Relaxed structures from a DFT study of these cases:
- interstitial Cl in W5Si3 (I4/mcm)
- off-center Cl on Si's site in W5Si3 (I4/mcm)
- off-center Cl on W's site in W5Si3 (I4/mcm)

They can include metastable forms and reference structures, such as a clean host or a free molecule. Learned potentials proposed many of the starting structures, and made any amorphous part.

A periodic cell (ClSi72W119), relaxed in r2SCAN:
192
Lattice="9.6167 9.6167 0 9.6167 -9.6167 0 0 9.6167 -14.8322" pbc="T T T"
W 8.894 2.16 -14.827
Si 11.229 3.188 -14.83
W 6.968 4.085 -14.827
W 12.263 5.527 -14.824
Si 7.996 6.421 -14.83
W 5.521 6.943 -14.813
W 15.109 6.953 -14.82
W 10.335 7.454 -14.824
W 7.458 8.887 -14.83
W 17.059 8.918 -14.831
W 2.134 10.33 -14.813
W 11.761 10.301 -14.82
Si 16.045 11.237 -14.824
W 8.881 11.737 -14.815
W 4.079 12.266 -14.83
W 13.726 12.251 -14.831
W 6.928 13.69 -14.815
W 12.317 15.076 -14.751
W 10.268 17.125 -14.751
W 9.555 14.364 -13.758
Si 9.59 0.033 -13.578
Si 4.842 4.782 -13.578
W 9.613 4.804 -13.583
Si 14.404 4.804 -13.588
W 4.784 9.593 -13.601
Si 9.612 9.595 -13.588
W 14.42 9.612 -13.595
Si 12.799 1.606 -12.361
W 16.558 5.539 -12.358
W 4.069 6.951 -12.354
W 18.49 7.471 -12.355
Si 6.414 7.991 -12.361
Si 16.03 8.004 -12.37
W 2.143 8.877 -12.354
W 7.455 10.33 -12.359
Si 12.812 11.221 -12.37
W 10.348 11.75 -12.358
W 5.522 12.263 -12.359
Si 7.993 12.801 -12.393
W 12.279 13.681 -12.355
Si 11.205 16.013 -12.403
W 7.459 0.729 -12.337
W 10.337 2.156 -12.341
W 5.538 2.65 -12.337
Si 8.002 3.194 -12.343
W 12.267 4.08 -12.349
W 6.964 5.528 -12.341
Si 11.222 6.414 -12.347
W 13.689 6.955 -12.341
W 8.889 7.459 -12.349
W 11.764 8.88 -12.341
W 9.61 14.419 -11.205
Si 9.615 0.001 -11.115
Si 4.81 4.807 -11.115
W 9.613 4.805 -11.091
Si 14.422 4.804 -11.124
W 4.8 9.609 -11.129
Si 9.612 9.613 -11.124
W 14.423 9.615 -11.121
W 10.338 -2.155 -9.898
W 7.466 -0.729 -9.884
W 11.764 0.725 -9.883
Si 6.422 1.614 -9.875
W 8.888 2.154 -9.868
W 4.079 2.657 -9.884
W 13.693 2.651 -9.891
Si 11.223 3.194 -9.869
W 6.963 4.079 -9.868
W 16.579 4.076 -9.9
W 2.653 5.53 -9.898
W 12.268 5.533 -9.881
Si 8.003 6.415 -9.869
Si 17.619 6.415 -9.923
W 5.533 6.956 -9.883
W 15.156 6.961 -9.889
W 10.341 7.46 -9.881
Si 3.19 7.998 -9.892
Si 12.811 8.003 -9.881
W 7.46 8.884 -9.891
W 11.769 10.348 -9.889
Si 6.417 11.226 -9.905
W 8.884 11.77 -9.9
Si 11.223 12.811 -9.923
Si 14.428 4.808 -8.664
W 4.805 9.613 -8.656
Si 9.616 9.62 -8.664
W 14.428 9.62 -8.65
W 9.619 14.427 -8.7
Si 9.616 0.002 -8.646
Si 4.811 4.808 -8.646
W 9.622 4.814 -8.589
W 8.897 -2.15 -7.428
Si 6.43 -1.61 -7.42
W 11.764 -0.726 -7.416
W 7.467 0.734 -7.411
Si 3.198 1.621 -7.42
Si 12.813 1.607 -7.406
W 10.346 2.157 -7.405
W 5.542 2.658 -7.411
W 15.153 2.653 -7.436
Si 8.014 3.206 -7.358
W 2.659 4.088 -7.428
W 12.274 4.061 -7.444
W 6.966 5.538 -7.405
W 16.589 5.54 -7.438
Si 1.615 6.423 -7.432
Si 11.235 6.427 -7.386
W 4.082 6.956 -7.416
W 13.708 6.962 -7.436
W 8.87 7.466 -7.444
Si 6.415 8.005 -7.406
W 11.77 8.899 -7.436
W 7.461 10.345 -7.436
W 10.348 11.78 -7.438
Si 8.008 12.816 -7.438
W 9.623 -4.802 -6.205
W 4.809 0.001 -6.181
Si 9.617 0.007 -6.175
W 14.425 0 -6.18
Si 4.816 4.809 -6.175
Si 14.46 4.794 -6.21
Si 9.602 9.652 -6.21
W 9.627 4.818 -6.065
W 12.338 5.503 -5.051
W 10.311 7.529 -5.051
Si 8.009 -3.191 -4.954
W 10.344 -2.146 -4.95
Si 16.043 1.618 -4.953
Si 1.617 3.201 -4.954
W 16.59 4.089 -4.961
W 2.663 5.535 -4.95
W 15.159 6.963 -4.973
Si 12.804 7.996 -4.965
W 11.772 10.351 -4.973
W 8.897 11.782 -4.961
Si 12.812 -1.613 -4.945
W 7.468 -0.724 -4.946
W 11.77 0.733 -4.946
Si 6.419 1.611 -4.917
W 8.883 2.155 -4.935
W 4.084 2.66 -4.946
W 13.7 2.662 -4.943
Si 11.217 3.206 -4.863
W 6.964 4.075 -4.935
Si 8.015 6.408 -4.863
W 5.541 6.962 -4.946
W 7.47 8.892 -4.943
W 9.621 -4.804 -3.717
W 4.796 -0.012 -3.71
Si 9.614 0.006 -3.705
W 14.427 0.002 -3.709
Si 4.814 4.806 -3.705
Si 14.459 4.809 -3.727
Si 9.618 9.65 -3.727
W 9.61 4.801 -3.473
Si 11.364 6.556 -3.023
W 6.969 -4.084 -2.476
Si 11.235 -3.19 -2.475
W 13.706 -2.66 -2.48
W 8.894 -2.152 -2.48
Si 6.43 -1.611 -2.472
W 11.766 -0.719 -2.48
W 7.465 0.744 -2.472
W 17.083 0.741 -2.48
Si 3.198 1.622 -2.472
Si 12.818 1.611 -2.454
W 0.725 2.161 -2.476
W 10.336 2.151 -2.456
W 5.552 2.657 -2.472
W 15.166 2.658 -2.48
Si 17.627 3.202 -2.474
W 2.656 4.086 -2.48
W 12.33 4.07 -2.522
W 6.96 5.527 -2.456
W 13.734 6.936 -2.472
W 8.878 7.522 -2.522
Si 6.419 8.01 -2.454
W 11.745 8.926 -2.472
Si 8.05 3.241 -2.24
W 9.621 -4.804 -1.235
W 4.794 -0.015 -1.238
Si 9.613 -0.02 -1.233
W 14.425 0 -1.236
Si 4.788 4.804 -1.233
Si 14.438 4.795 -1.232
Si 9.604 9.63 -1.232
Cl 10.246 5.438 -1.064
Si 11.232 3.108 -0.056
Si 7.916 6.424 -0.056
Si 3.161 -1.647 -0.045
Si 12.801 -1.624 0
Si 6.403 1.595 -0.006
